Relaxed structures from a DFT study of these cases:
- an O vacancy with added NH near the interface of amorphous HfO2 on amorphous InGa3Zn2O8
- an O vacancy near the interface of amorphous HfO2 on amorphous InGa3Zn2O8

They can include metastable forms and reference structures, such as a clean host or a free molecule. Learned potentials proposed many of the starting structures, and made any amorphous part.

A periodic cell (Ga30HHf40In10NO159Zn20), relaxed in r2SCAN:
261
Lattice="11 0 0 0 11 0 0 0 25.96" pbc="T T T"
Ga 0.904 4.835 0.193
O 0.669 1.325 0.354
Ga 1.841 9.345 0.544
O 4.304 10.987 0.645
O 4.545 5.737 0.724
O 0.598 8.011 0.792
O 10.303 5.816 0.933
O 3.484 8.457 0.898
Zn 4.792 1.884 0.994
In 9.76 2.445 1.088
O 7.71 9.964 1.315
Zn 7.305 0.856 1.726
O 1.862 5.496 1.679
O 7.199 5.865 1.702
Zn 7.101 7.969 1.789
In 9.798 9.821 1.826
O 1.045 10.354 1.912
Ga 1.416 1.289 2.121
O 6.242 2.618 2.135
Zn 5.739 4.575 2.1
Ga 4.516 9.777 2.09
O 3.172 2.024 2.168
Ga 0.527 6.761 2.265
O 9.062 7.777 2.315
O 0.599 3.032 2.364
O 9.349 0.868 2.462
O 8.896 3.718 2.538
Ga 8.906 5.602 2.536
In 3.483 6.769 2.462
Zn 2.663 3.835 2.706
O 5.243 8.081 2.85
O 5.774 0.059 2.98
O 1.716 7.856 3.149
O 4.26 4.914 3.377
O 10.6 5.785 3.547
O 3.34 10.163 3.458
Zn 7.577 2.857 3.643
Zn 4.052 1.001 3.708
Ga 1.494 9.664 3.723
Ga 0.183 4.06 3.884
O 1.171 0.757 4.038
O 10.314 9.648 3.958
O 8.171 6.055 4.276
In 10.079 0.798 4.508
O 1.917 4.277 4.545
In 9.065 7.953 4.481
Ga 6.74 10.664 4.481
Ga 5.455 7.897 4.71
O 7.105 8.898 4.665
O 8.003 1.005 4.92
O 3.466 6.918 4.873
O 10.244 2.965 5.021
O 6.606 3.583 5.087
Ga 3.471 5.071 5.167
O 3.674 1.97 5.258
Ga 7.223 5.209 5.564
O 1.613 9.351 5.586
O 5.88 6.439 5.702
O 5.859 0.251 5.984
In 1.893 1.222 6.005
Zn 5.063 2.904 6.146
Ga 2.759 8.058 6.118
O 4.578 8.718 6.334
O 9.707 7.919 6.43
O 10.798 0.32 6.532
Zn 0.005 9.303 6.702
Ga 7.441 1.145 6.773
Ga 10.442 3.418 6.8
O 4.072 4.524 6.833
Ga 4.731 10.398 7.138
O 1.047 2.637 7.285
O 7.893 5.241 7.303
O 10.507 5.161 7.263
O 3.017 0.035 7.408
Zn 5.646 7.239 7.402
O 9.074 2.324 7.549
O 6.285 2.356 7.569
Ga 9.091 6.672 7.675
O 2.025 7.508 7.703
O 8.292 10.764 7.745
Ga 9.909 0.618 8.197
O 7.362 7.698 8.212
Zn 0.8 6.016 8.319
O 5.764 10.48 8.644
In 7.691 3.625 8.672
O 0.338 9.883 8.678
Ga 4.163 4.666 8.755
Ga 7.403 9.454 8.849
O 4.53 6.656 8.868
Ga 2.166 10.333 8.902
Zn 1.738 2.61 8.997
O 10.241 7.04 9.104
Zn 5.391 1.563 9.191
O 3.718 2.879 9.197
Ga 2.845 7.432 9.427
O 2.357 5.487 9.513
O 3.496 9.217 9.522
O 5.961 4.587 9.615
O 1.92 0.768 9.997
O 9.86 1.033 10.033
O 7.15 1.975 10.021
Ga 10.646 8.637 9.977
O 8.865 9.425 10.13
In 6.275 6.622 10.177
O 8.764 4.108 10.488
O 6.33 8.802 10.482
O 1.405 7.965 10.596
O 0.979 3.173 10.672
Ga 4.827 9.926 10.703
O 4.786 0.755 10.854
Ga 8.242 0.837 10.976
Zn 0.425 0.335 11.086
O 8.139 6.931 11.054
Ga 1.737 4.811 11.199
In 3.214 2.006 11.275
Ga 9.295 5.637 11.437
Zn 7.054 3.35 11.465
O 0.131 5.639 11.599
Ga 7.877 8.794 11.663
O 3.354 4.048 11.766
O 5.075 6.614 11.903
O 10.957 9.54 11.859
In 10.169 3.01 11.952
O 7.526 10.631 12.172
O 4.428 9.407 12.422
O 8.192 2.009 12.505
Ga 1.099 8.06 12.49
Ga 4.629 5.021 12.587
O 10.827 1.168 12.717
O 2.129 6.418 12.915
O 2.594 1.015 12.982
O 6.094 3.951 12.959
N 9.304 4.677 13.187
Zn 5.618 8.064 13.159
O 0.945 3.645 13.299
H 8.321 4.58 13.438
O 7.538 8.179 13.359
Zn 10.208 10.4 13.429
O 10.574 7.455 13.505
Zn 3.298 10.295 13.601
Hf 0.281 5.532 13.797
Hf 7.197 0.807 14
O 2.007 8.699 14.115
Hf 1.248 1.883 14.2
O 4.306 5.204 14.456
Zn 8.887 7.392 14.495
Hf 3.139 6.934 14.71
O 8.741 10.684 14.652
O 5.408 1.869 14.771
O 4.909 7.905 14.965
O 0.396 0.001 15.144
Hf 5.715 3.877 15.064
O 10.517 2.442 15.258
O 1.665 5.65 15.336
O 6.088 10.486 15.251
O 8.014 2.131 15.356
O 7.314 4.962 15.547
O 3.114 10.65 15.516
O 2.464 2.572 15.617
O 10.13 5.731 15.585
Hf 9.155 3.958 15.832
Hf 9.634 0.855 16.053
O 7.987 7.763 16.171
Hf 1.446 9.514 16.158
Hf 4.689 0.629 16.272
Hf 6.189 8.739 16.375
O 2.613 7.694 16.594
O 10.934 8.04 16.69
Hf 0.712 6.168 17.04
O 5.404 3.929 17.053
O 0.117 3.969 17.123
Hf 1.977 3.08 17.413
O 10.104 10.357 17.449
O 5.479 7.184 17.576
O 4.832 9.783 17.61
O 6.095 1.171 17.662
O 8.515 4.273 17.672
Hf 6.864 5.61 17.745
Hf 9.133 8.458 17.767
O 3.595 1.807 17.911
O 9.482 1.831 17.867
O 7.455 9.633 17.919
O 2.151 10.023 17.917
O 2.305 4.989 18.017
Hf 3.645 8.123 18.389
O 1.057 1.635 18.521
O 8.243 6.803 18.691
Hf 5.375 2.809 18.806
Hf 10.103 3.61 18.906
O 10.784 5.746 18.883
O 1.673 7.563 19.037
Hf 10.226 0.418 19.177
Hf 2.768 0.421 19.34
Hf 6.585 10.992 19.29
O 6.136 4.763 19.388
O 10.14 8.415 19.558
O 3.862 6.504 19.691
O 7.029 2.096 19.828
Hf 1.818 5.674 19.932
O 4.745 0.917 20
O 3.431 9.446 20.049
O 8.505 10.802 20.113
O 0.866 3.842 20.195
O 8.901 4.494 20.244
O 0.859 10.75 20.212
O 9.964 2.061 20.439
O 4.256 3.43 20.41
Hf 9.479 6.467 20.43
Hf 0.939 8.755 20.564
O 6.248 9.761 20.951
O 2.441 1.586 21.089
Hf 4.777 5.33 21.146
Hf 7.667 3.271 21.327
O 0.422 6.751 21.287
O 8.116 7.678 21.326
Hf 0.639 2.285 21.515
O 2.698 5.569 21.746
Hf 8.199 9.621 21.821
Hf 4.45 9.035 21.853
Hf 4.272 2.003 21.997
O 6.665 4.902 21.965
O 5.356 7.175 22.01
O 10.344 9.444 21.961
O 2.347 8.413 22.102
O 9.151 5.667 22.442
O 6.276 2.132 22.507
O 4.277 10.952 22.509
O 4.286 3.964 22.888
Hf 7.28 6.669 22.945
O 8.747 2.799 22.958
O 0.512 3.483 23.09
Hf 1.684 6.749 23.083
O 0.494 0.928 23.202
O 7.271 8.7 23.49
O 8.747 10.751 23.5
Hf 10.743 10.149 23.774
Hf 9.687 4.385 23.885
O 3.205 1.703 23.997
O 0.385 8.19 23.966
O 4.32 8.91 24.005
Hf 7.137 2.188 24.419
O 3.154 6.353 24.395
O 0.355 5.776 24.5
O 5.839 5.951 24.459
Hf 3.958 10.847 24.545
O 6.106 0.292 24.674
Hf 1.308 2.183 24.651
O 8.534 6.531 24.71
Hf 4.188 4.474 24.776
O 1.94 10.274 24.93
O 8.064 3.914 25.075
Hf 7.543 9.957 25.151
O 5.453 2.986 25.394
Hf 10.236 7.343 25.395
Hf 4.678 7.447 25.365
O 10.714 3.483 25.512
O 2.369 3.82 25.455
O 9.656 9.403 25.521
Zn 7.24 5.478 25.812
O 8.241 1.259 25.88
O 6.341 8.372 25.948

A periodic cell (Ga30HHf40In10NO159Zn20, charge +1, net moment 1 μB), relaxed in r2SCAN:
261
Lattice="11 0 0 0 11 0 0 0 25.96" pbc="T T T"
O 6.339 8.339 -0.002
Ga 0.886 4.82 0.217
O 0.656 1.314 0.374
Ga 1.838 9.33 0.555
O 4.547 5.709 0.725
O 4.302 10.975 0.665
O 0.577 8.013 0.814
O 3.485 8.437 0.906
Zn 4.788 1.874 0.998
O 10.289 5.806 0.965
In 9.751 2.428 1.095
O 7.697 9.95 1.324
Zn 7.294 0.842 1.716
O 1.857 5.494 1.694
O 7.203 5.85 1.712
Zn 7.102 7.955 1.795
In 9.796 9.813 1.827
O 1.054 10.347 1.932
Ga 1.421 1.283 2.124
O 6.239 2.61 2.145
Zn 5.737 4.562 2.095
Ga 4.519 9.763 2.099
O 3.176 2.017 2.183
Ga 0.53 6.763 2.281
O 9.063 7.78 2.322
O 0.61 3.03 2.372
O 9.35 0.852 2.471
Ga 8.915 5.591 2.532
In 3.487 6.761 2.456
O 8.913 3.707 2.563
Zn 2.662 3.829 2.714
O 5.25 8.07 2.859
O 5.78 0.051 2.99
O 1.728 7.849 3.165
O 4.262 4.911 3.385
O 3.357 10.152 3.482
Zn 7.571 2.844 3.636
O 10.605 5.791 3.571
Zn 4.064 0.996 3.711
Ga 1.513 9.658 3.73
Ga 0.187 4.063 3.879
O 10.317 9.642 3.985
O 1.181 0.754 4.055
O 8.182 6.059 4.28
In 10.091 0.797 4.501
In 9.075 7.953 4.482
Ga 6.757 10.652 4.476
O 1.918 4.27 4.57
Ga 5.456 7.89 4.715
O 7.114 8.887 4.694
O 8.02 0.992 4.929
O 3.482 6.917 4.888
O 10.262 2.963 5.027
O 6.613 3.564 5.096
Ga 3.477 5.069 5.167
O 3.688 1.969 5.265
Ga 7.215 5.202 5.535
O 1.629 9.346 5.599
O 5.893 6.442 5.721
O 5.876 0.247 5.981
In 1.904 1.247 6.008
Ga 2.773 8.056 6.127
Zn 5.063 2.911 6.151
O 4.588 8.713 6.355
O 9.739 7.918 6.454
O 10.812 0.335 6.551
Zn 0.019 9.332 6.685
Ga 7.442 1.137 6.762
Ga 10.455 3.415 6.793
O 4.08 4.537 6.847
Ga 4.747 10.403 7.129
O 1.06 2.658 7.31
O 7.917 5.229 7.27
O 10.523 5.163 7.29
O 3.037 0.04 7.406
Zn 5.668 7.25 7.413
O 9.078 2.338 7.539
O 6.289 2.347 7.573
Ga 9.1 6.648 7.615
O 2.045 7.482 7.719
O 8.296 10.778 7.776
Ga 9.912 0.657 8.186
Zn 0.928 5.935 8.22
O 7.391 7.682 8.253
In 7.689 3.627 8.638
O 0.395 9.839 8.669
O 5.757 10.455 8.653
Ga 4.22 4.694 8.764
O 4.549 6.674 8.885
Ga 7.427 9.462 8.869
Ga 2.199 10.36 8.905
Zn 1.801 2.656 9.004
Zn 5.416 1.583 9.197
O 3.77 2.924 9.209
O 10.191 6.936 9.196
Ga 2.853 7.435 9.461
O 6.02 4.639 9.63
O 2.365 5.516 9.567
O 3.462 9.215 9.618
O 1.95 0.803 9.977
O 9.915 1.046 10.01
O 7.177 2.044 10.039
Ga 10.707 8.702 10.007
O 8.93 9.348 10.128
In 6.299 6.684 10.209
O 8.87 4.187 10.387
O 6.399 8.871 10.514
Ga 9.533 5.901 10.644
O 1.332 7.868 10.624
O 1.131 3.199 10.728
Ga 4.855 9.966 10.713
O 4.799 0.795 10.836
Ga 8.331 0.988 11.009
Zn 0.489 0.4 11.111
O 8.129 6.872 11.209
In 3.237 2.045 11.301
Ga 1.807 4.897 11.307
Zn 7.081 3.471 11.434
O 10.971 5.387 11.653
Ga 7.941 8.824 11.687
O 3.427 4.08 11.803
In 10.264 3.162 11.889
O 4.998 6.772 11.864
O 0.016 9.593 11.876
O 7.705 10.724 12.182
O 8.291 2.211 12.481
Ga 4.666 5.151 12.54
Ga 1.082 8.086 12.529
O 4.535 9.531 12.463
O 10.806 1.239 12.693
O 2.05 6.361 12.849
O 6.205 4.211 12.902
O 2.582 0.988 12.966
Zn 5.642 8.137 13.203
H 8.313 4.778 13.338
O 0.932 3.648 13.372
O 7.556 8.285 13.392
Zn 10.188 10.458 13.409
O 10.536 7.422 13.461
N 9.203 4.41 13.688
Zn 3.385 10.327 13.683
Hf 0.244 5.521 13.843
Hf 7.205 0.769 14.038
O 2.057 8.69 14.086
Hf 1.23 1.83 14.191
O 5.459 1.944 14.414
O 4.299 5.291 14.403
Zn 8.892 7.509 14.555
Hf 3.158 6.993 14.727
O 8.764 10.61 14.702
Hf 5.684 3.926 14.951
O 4.895 8.007 14.988
O 0.434 10.958 15.104
O 10.578 2.363 15.349
O 1.653 5.701 15.331
O 6.026 10.643 15.31
O 8.038 2.054 15.392
O 2.554 2.373 15.619
O 10.083 5.734 15.572
O 3.214 10.664 15.599
O 7.193 4.913 15.721
Hf 9.172 3.856 15.86
Hf 9.655 0.784 16.097
Hf 4.573 1.111 16.122
O 7.919 7.729 16.237
Hf 1.504 9.548 16.21
Hf 6.156 8.879 16.463
O 2.649 7.715 16.61
O 4.955 3.298 16.687
O 10.946 8.038 16.657
O 0.12 3.997 17.094
Hf 0.719 6.169 17.071
Hf 1.956 3.051 17.387
O 5.458 7.176 17.511
O 10.256 10.366 17.481
O 5.94 1.097 17.62
O 8.593 4.362 17.691
Hf 7.028 5.79 17.664
Hf 9.2 8.505 17.763
O 7.582 9.768 17.8
O 9.422 1.822 17.874
O 3.467 1.764 18.007
O 2.293 4.946 18.037
O 5.006 9.632 18.03
O 2.16 10.042 17.96
Hf 3.688 8.057 18.447
O 0.961 1.735 18.57
Hf 5.323 2.781 18.742
O 8.295 6.905 18.735
Hf 10.106 3.614 18.909
O 10.784 5.745 18.895
O 6.065 4.681 18.951
O 1.67 7.525 19.025
Hf 10.145 0.428 19.229
Hf 6.463 10.911 19.245
Hf 2.723 0.419 19.406
O 10.18 8.45 19.55
O 3.863 6.465 19.733
O 6.971 2.06 19.776
O 4.691 0.896 20.041
Hf 1.794 5.654 19.957
O 3.282 9.411 20.134
O 8.432 10.765 20.108
O 8.876 4.503 20.238
O 0.802 10.795 20.247
O 0.8 3.872 20.272
O 4.321 3.44 20.42
O 9.874 2.078 20.477
Hf 9.496 6.467 20.461
Hf 0.984 8.773 20.564
O 6.194 9.722 20.963
O 2.412 1.639 21.126
Hf 4.709 5.31 21.235
Hf 7.681 3.193 21.28
O 0.427 6.773 21.291
O 8.103 7.666 21.322
Hf 0.588 2.277 21.542
O 6.662 4.888 21.82
O 2.66 5.55 21.783
Hf 8.161 9.607 21.821
Hf 4.411 9.025 21.89
Hf 4.27 1.991 21.996
O 5.325 7.157 22.048
O 10.319 9.439 21.962
O 2.316 8.407 22.179
O 9.15 5.663 22.448
O 6.276 2.121 22.502
O 4.247 10.947 22.528
O 4.277 3.958 22.909
Hf 7.266 6.642 22.928
O 8.733 2.792 22.964
O 0.497 3.471 23.119
Hf 1.648 6.742 23.12
O 0.468 0.917 23.224
O 7.261 8.661 23.498
O 8.71 10.739 23.504
Hf 10.705 10.135 23.772
Hf 9.665 4.377 23.901
O 3.196 1.703 24.027
O 0.342 8.177 23.988
O 4.318 8.909 24.028
Hf 7.137 2.169 24.416
O 5.832 5.919 24.447
O 3.138 6.338 24.412
O 0.333 5.767 24.535
Hf 3.942 10.849 24.567
O 6.096 0.28 24.684
Hf 1.294 2.17 24.666
O 8.524 6.498 24.709
Hf 4.169 4.449 24.81
O 1.937 10.264 24.949
O 8.044 3.898 25.083
Hf 7.521 9.931 25.155
O 5.446 2.968 25.403
Hf 10.204 7.333 25.42
Hf 4.675 7.428 25.355
O 10.695 3.474 25.528
O 2.351 3.806 25.486
O 9.627 9.392 25.531
Zn 7.221 5.465 25.816
O 8.236 1.252 25.891

A periodic cell (Ga30HHf40In10NO159Zn20, charge +1, net moment 1 μB), relaxed in r2SCAN:
261
Lattice="11 0 0 0 11 0 0 0 25.96" pbc="T T T"
O 6.263 8.412 0.008
Ga 0.868 4.84 0.186
O 0.646 1.339 0.394
Ga 1.809 9.37 0.554
O 4.519 5.739 0.737
O 4.287 10.991 0.663
O 10.281 5.836 0.94
O 0.477 8.111 0.856
O 3.437 8.458 0.911
Zn 4.786 1.886 0.99
In 9.76 2.44 1.102
O 7.716 9.966 1.299
Zn 7.303 0.85 1.705
O 1.835 5.521 1.665
O 7.184 5.858 1.701
Zn 7.082 7.973 1.77
In 9.806 9.802 1.813
O 1.07 10.383 1.951
Ga 1.426 1.301 2.14
O 6.233 2.622 2.138
Zn 5.716 4.574 2.07
Ga 4.507 9.773 2.092
O 3.177 2.036 2.184
Ga 0.517 6.784 2.266
O 9.019 7.779 2.334
O 0.61 3.046 2.382
O 9.352 0.854 2.466
Ga 8.899 5.619 2.524
In 3.475 6.767 2.462
O 8.914 3.73 2.553
Zn 2.642 3.85 2.702
O 5.238 8.079 2.854
O 5.788 0.056 2.977
O 1.724 7.856 3.16
O 4.252 4.905 3.38
O 3.365 10.165 3.494
Zn 7.564 2.873 3.615
O 10.596 5.811 3.556
Zn 4.077 1.013 3.701
Ga 1.522 9.663 3.733
Ga 0.172 4.083 3.882
O 10.321 9.638 3.979
O 1.183 0.765 4.07
O 8.181 6.051 4.287
In 10.093 0.796 4.496
In 9.066 7.953 4.484
Ga 6.757 10.649 4.466
O 1.906 4.287 4.57
Ga 5.455 7.88 4.708
O 7.106 8.884 4.7
O 8.031 0.971 4.935
O 3.484 6.907 4.881
O 10.252 2.971 5.024
O 6.627 3.549 5.106
Ga 3.48 5.056 5.166
O 3.698 1.979 5.261
Ga 7.219 5.192 5.542
O 1.633 9.335 5.601
O 5.894 6.432 5.718
O 5.88 0.241 5.979
In 1.919 1.246 6.006
Ga 2.774 8.039 6.123
Zn 5.079 2.898 6.16
O 4.589 8.697 6.354
O 9.743 7.908 6.453
O 10.821 0.332 6.559
Zn 0.014 9.33 6.672
Ga 7.456 1.117 6.758
Ga 10.463 3.405 6.79
O 4.09 4.524 6.847
Ga 4.755 10.386 7.12
O 1.075 2.661 7.302
O 7.929 5.212 7.274
O 10.534 5.151 7.297
O 3.048 0.034 7.398
Zn 5.68 7.243 7.411
O 6.312 2.328 7.578
O 9.099 2.325 7.553
Ga 9.119 6.628 7.613
O 2.061 7.445 7.715
O 8.312 10.77 7.79
Ga 9.928 0.648 8.198
Zn 0.95 5.902 8.229
O 7.412 7.663 8.248
In 7.707 3.609 8.645
O 5.771 10.423 8.643
O 0.404 9.815 8.666
Ga 4.241 4.671 8.766
O 4.576 6.652 8.888
Ga 7.449 9.439 8.865
Ga 2.207 10.335 8.885
Zn 1.825 2.636 8.989
Zn 5.457 1.544 9.193
O 3.798 2.889 9.191
O 10.212 6.916 9.2
Ga 2.875 7.404 9.45
O 6.04 4.609 9.636
O 2.395 5.482 9.574
O 3.474 9.187 9.582
O 1.964 0.773 9.965
O 9.938 1.035 10.033
Ga 10.724 8.676 10.003
O 7.2 2.027 10.059
O 8.952 9.344 10.136
In 6.332 6.653 10.204
O 8.895 4.162 10.396
O 6.428 8.845 10.505
O 1.352 7.833 10.618
O 1.185 3.162 10.727
Ga 9.567 5.875 10.652
Ga 4.871 9.921 10.68
O 4.841 0.748 10.829
Ga 8.342 0.954 11.021
Zn 0.514 0.374 11.117
O 8.164 6.852 11.199
In 3.28 2.009 11.254
Ga 1.863 4.857 11.33
Zn 7.137 3.458 11.457
O 0.005 5.329 11.649
Ga 7.962 8.808 11.687
O 3.494 4.029 11.795
In 10.314 3.127 11.869
O 5.056 6.691 11.871
O 0.052 9.569 11.876
O 7.72 10.709 12.217
O 4.515 9.411 12.4
O 8.341 2.175 12.494
Ga 1.105 8.03 12.51
Ga 4.739 5.071 12.56
O 10.877 1.234 12.731
O 2.083 6.298 12.85
O 2.678 0.919 12.922
O 6.283 4.162 12.965
Zn 5.672 8.079 13.185
O 1.035 3.617 13.359
H 8.393 4.588 13.413
O 10.565 7.359 13.422
O 7.582 8.255 13.38
Zn 10.255 10.423 13.419
Zn 3.405 10.224 13.628
N 9.321 4.29 13.725
Hf 0.272 5.47 13.85
Hf 7.316 0.782 14.085
Hf 1.372 1.807 14.142
O 2.064 8.615 14.073
O 4.337 5.248 14.414
Zn 8.912 7.431 14.527
O 5.596 2.01 14.67
Hf 3.172 6.921 14.723
O 8.857 10.643 14.72
O 4.902 7.952 14.966
Hf 5.789 4.005 15.058
O 0.521 10.918 15.065
O 6.077 10.605 15.263
O 8.28 2.075 15.372
O 1.663 5.631 15.363
O 2.805 2.332 15.524
O 3.258 10.54 15.536
O 10.975 2.376 15.596
O 10.097 5.763 15.564
O 7.37 4.999 15.66
Hf 9.225 3.894 15.954
Hf 9.824 0.809 16.105
Hf 4.552 0.965 16.118
O 7.954 7.826 16.156
Hf 1.511 9.469 16.169
Hf 6.166 8.836 16.422
O 2.659 7.663 16.599
O 10.956 8.036 16.657
O 5.366 3.913 17.011
Hf 0.724 6.183 17.107
Hf 1.816 2.999 17.192
O 0.01 4.099 17.177
O 5.479 7.169 17.537
O 10.199 10.342 17.468
O 5.928 1.191 17.587
Hf 9.136 8.465 17.742
O 8.466 4.251 17.773
Hf 6.87 5.617 17.779
O 7.522 9.713 17.846
O 9.474 1.821 17.875
O 3.488 1.883 17.902
O 4.949 9.695 17.907
O 2.16 10.046 17.897
O 2.24 4.828 18.023
Hf 3.679 8.073 18.43
O 1.016 1.698 18.482
O 8.246 6.832 18.685
Hf 5.278 2.831 18.795
O 10.763 5.757 18.938
Hf 10.07 3.627 18.985
O 1.653 7.493 18.978
Hf 10.1 0.391 19.226
Hf 6.424 10.939 19.201
Hf 2.697 0.466 19.32
O 6.096 4.747 19.402
O 10.144 8.433 19.536
O 3.843 6.46 19.679
O 6.928 2.079 19.778
Hf 1.794 5.611 19.943
O 4.643 0.916 19.973
O 3.267 9.413 20.085
O 8.382 10.789 20.088
O 0.792 10.775 20.182
O 0.776 3.852 20.305
O 8.883 4.518 20.331
O 4.205 3.435 20.437
O 9.903 2.042 20.451
Hf 9.468 6.506 20.472
Hf 0.972 8.76 20.522
O 6.146 9.745 20.902
O 2.383 1.584 21.104
Hf 4.751 5.324 21.181
Hf 7.574 3.254 21.285
O 0.417 6.778 21.28
O 8.053 7.689 21.316
Hf 0.58 2.24 21.545
O 2.669 5.583 21.756
Hf 8.103 9.634 21.795
Hf 4.385 9.043 21.867
O 10.28 9.451 21.926
Hf 4.216 2.008 22.008
O 6.642 4.913 21.981
O 5.293 7.179 22.015
O 2.293 8.432 22.141
O 6.227 2.135 22.502
O 9.143 5.756 22.524
O 4.249 10.961 22.52
O 8.711 2.796 22.9
O 4.252 3.97 22.904
Hf 7.232 6.696 22.966
O 0.505 3.456 23.113
Hf 1.64 6.761 23.09
O 0.444 0.92 23.232
O 7.145 8.738 23.455
O 8.676 10.754 23.473
Hf 10.668 10.138 23.738
Hf 9.69 4.34 23.829
O 3.181 1.712 24.007
O 0.354 8.203 23.98
O 4.263 8.918 24.014
Hf 7.113 2.212 24.41
O 3.1 6.351 24.416
O 0.305 5.781 24.504
O 5.79 5.967 24.466
Hf 3.938 10.857 24.56
O 6.086 0.319 24.697
Hf 1.288 2.163 24.677
Hf 4.149 4.48 24.79
O 8.419 6.719 24.774
O 8.034 3.977 24.992
O 1.927 10.312 24.956
Hf 7.501 9.945 25.133
O 5.437 3.006 25.405
Hf 10.19 7.353 25.395
Hf 4.626 7.457 25.366
O 10.676 3.487 25.512
O 2.335 3.814 25.474
O 9.61 9.429 25.487
Zn 7.223 5.507 25.8
O 8.225 1.325 25.885
